Relaxed structures: Fm-3m KI(100) on P4/nmm NaMgAs(001)

4 cells of KI(100) on 5 of NaMgAs(001), with [01-1] along [120]; the film is strained by −1.6% and −1.6% in the plane and +0.5% along its normal. The learned potential PET-MAD placed the film on the substrate, for up to three pairs of terminations. DFT then relaxed up to 6 Å on each side of the interface, with the rest of the substrate held and the rest of the film rigid, and the same atoms of each slab alone.

The interface (30 As, 24 I, 24 K, 30 Mg and 30 Na atoms), relaxed in r2SCAN+rVV10:
138
Lattice="4.3654 8.7307 0 -8.7307 4.3654 0 0 0 53.76" pbc="T T F"
Na -4.372 2.186 7.067
Na -0.007 2.186 7.067
Na -4.372 6.552 7.067
Na -0.007 6.552 7.067
Na -4.372 10.917 7.067
As -6.559 4.369 7.988
As -2.193 4.369 7.988
As 2.172 4.369 7.988
As -2.193 8.734 7.988
As 2.172 8.734 7.988
Mg -2.192 2.184 9.547
Mg -4.378 4.365 9.546
Mg -0.012 4.365 9.546
Mg -6.558 6.549 9.547
Mg -2.192 6.549 9.547
Mg 2.173 6.549 9.547
Mg -4.378 8.73 9.546
Mg -0.012 8.73 9.546
Mg 4.353 8.73 9.546
Mg -2.192 10.915 9.547
As -0.008 2.185 11.075
As -4.373 6.55 11.075
As -0.008 6.55 11.075
As -4.373 10.916 11.075
As -0.008 10.916 11.075
Na -6.548 4.365 12.09
Na -2.183 4.365 12.09
Na 2.183 4.365 12.09
Na -2.183 8.731 12.09
Na 2.183 8.731 12.09
Na -4.365 2.183 13.999
Na 0 2.183 13.999
Na -4.365 6.548 13.999
Na 0 6.548 13.999
Na -4.365 10.913 13.999
As -6.548 4.365 15.044
As -2.183 4.365 15.044
As 2.183 4.365 15.044
As -2.183 8.731 15.044
As 2.183 8.731 15.044
Mg 0 0 16.586
Mg -2.183 2.183 16.586
Mg -4.365 4.365 16.586
Mg 0 4.365 16.586
Mg -6.548 6.548 16.586
Mg -2.183 6.548 16.586
Mg 2.183 6.548 16.586
Mg -4.365 8.731 16.586
Mg 0 8.731 16.586
Mg -2.183 10.913 16.586
As -4.365 2.183 18.129
As 0 2.183 18.129
As -4.365 6.548 18.129
As 0 6.548 18.129
As -4.365 10.913 18.129
Na -6.548 4.365 19.174
Na -2.183 4.365 19.174
Na 2.183 4.365 19.174
Na -2.183 8.731 19.174
Na 2.183 8.731 19.174
Na -4.365 2.183 21.083
Na 0 2.183 21.083
Na -4.365 6.548 21.083
Na 0 6.548 21.083
Na -4.365 10.913 21.083
As -6.548 4.358 22.102
As -2.175 4.379 22.118
As 2.155 4.382 22.122
As -2.167 8.723 22.126
As 2.163 8.702 22.13
Mg -4.355 4.376 23.609
Mg -6.566 6.556 23.615
Mg -2.174 10.906 23.625
Mg -4.372 13.077 23.627
Mg -2.184 2.172 23.657
Mg -0.032 4.357 23.669
Mg 2.177 6.525 23.685
Mg -2.194 6.569 23.672
Mg -4.377 8.735 23.657
Mg 0.01 8.729 23.688
As -0.02 2.138 25.195
As -4.343 2.211 25.216
As -4.405 6.572 25.19
As -4.338 10.899 25.215
As -0.025 6.541 25.291
Na -6.45 4.367 25.963
Na 1.92 4.223 26.184
Na -2.361 4.501 26.172
Na 2.326 8.555 26.182
Na -2.11 8.916 26.176
K -0.4 6.573 28.924
K -2.603 2.154 29.066
K -4.701 8.697 29.083
I 0.752 3.349 29.184
I -3.67 5.356 29.161
I 2.83 7.651 29.216
I -1.535 9.834 29.203
K -7.042 4.396 29.35
I -2.575 2.179 32.632
K -3.659 5.452 32.636
I -0.413 6.563 32.604
I -4.758 8.729 32.635
K 0.688 3.315 32.651
I -6.96 4.378 32.735
K 2.847 7.629 32.67
K -1.487 9.82 32.662
K -2.582 2.187 36.165
I 0.692 3.279 36.165
K -6.948 4.37 36.165
I -3.674 5.461 36.165
K -0.399 6.553 36.165
I 2.874 7.644 36.165
K -4.765 8.735 36.165
I -1.491 9.827 36.165
I -2.582 2.187 39.688
K 0.692 3.279 39.688
I -6.948 4.37 39.688
K -3.674 5.461 39.688
I -0.399 6.553 39.688
K 2.874 7.644 39.688
I -4.765 8.735 39.688
K -1.491 9.827 39.688
K -2.575 2.193 43.209
I 0.698 3.287 43.182
K -6.94 4.376 43.209
I -3.667 5.47 43.182
K -0.392 6.558 43.209
I 2.881 7.653 43.182
K -4.758 8.741 43.209
I -1.484 9.835 43.182
I -2.582 2.196 46.727
K 0.694 3.283 46.666
I -6.947 4.378 46.727
K -3.672 5.466 46.666
I -0.399 6.561 46.727
K 2.876 7.649 46.666
I -4.765 8.744 46.727
K -1.489 9.831 46.666

The strained slab of Fm-3m KI(100) alone (24 I and 24 K atoms), relaxed in r2SCAN+rVV10:
48
Lattice="4.3654 8.7307 0 -8.7307 4.3654 0 0 0 30.72" pbc="T T F"
K -2.576 2.192 6.624
I 0.696 3.287 6.56
K -6.942 4.374 6.624
I -3.669 5.469 6.56
K -0.394 6.557 6.624
I 2.879 7.652 6.56
K -4.759 8.74 6.624
I -1.486 9.835 6.56
I -2.577 2.192 10.105
K 0.698 3.28 10.078
I -6.942 4.374 10.105
K -3.667 5.462 10.078
I -0.395 6.557 10.105
K 2.881 7.645 10.078
I -4.76 8.74 10.105
K -1.484 9.828 10.078
K -2.578 2.186 13.598
I 0.696 3.277 13.598
K -6.943 4.369 13.598
I -3.669 5.46 13.598
K -0.395 6.551 13.598
I 2.879 7.643 13.598
K -4.761 8.734 13.598
I -1.487 9.825 13.598
I -2.578 2.186 17.121
K 0.696 3.277 17.121
I -6.943 4.369 17.121
K -3.669 5.46 17.121
I -0.395 6.551 17.121
K 2.879 7.643 17.121
I -4.761 8.734 17.121
K -1.487 9.825 17.121
K -2.57 2.192 20.642
I 0.703 3.286 20.615
K -6.936 4.374 20.642
I -3.663 5.469 20.615
K -0.388 6.557 20.642
I 2.885 7.652 20.615
K -4.753 8.74 20.642
I -1.48 9.834 20.615
K 0.698 3.282 24.098
K -3.667 5.465 24.098
K 2.881 7.647 24.098
K -1.485 9.83 24.098
I -2.578 2.194 24.16
I -6.943 4.377 24.16
I -0.395 6.56 24.16
I -4.76 8.742 24.16
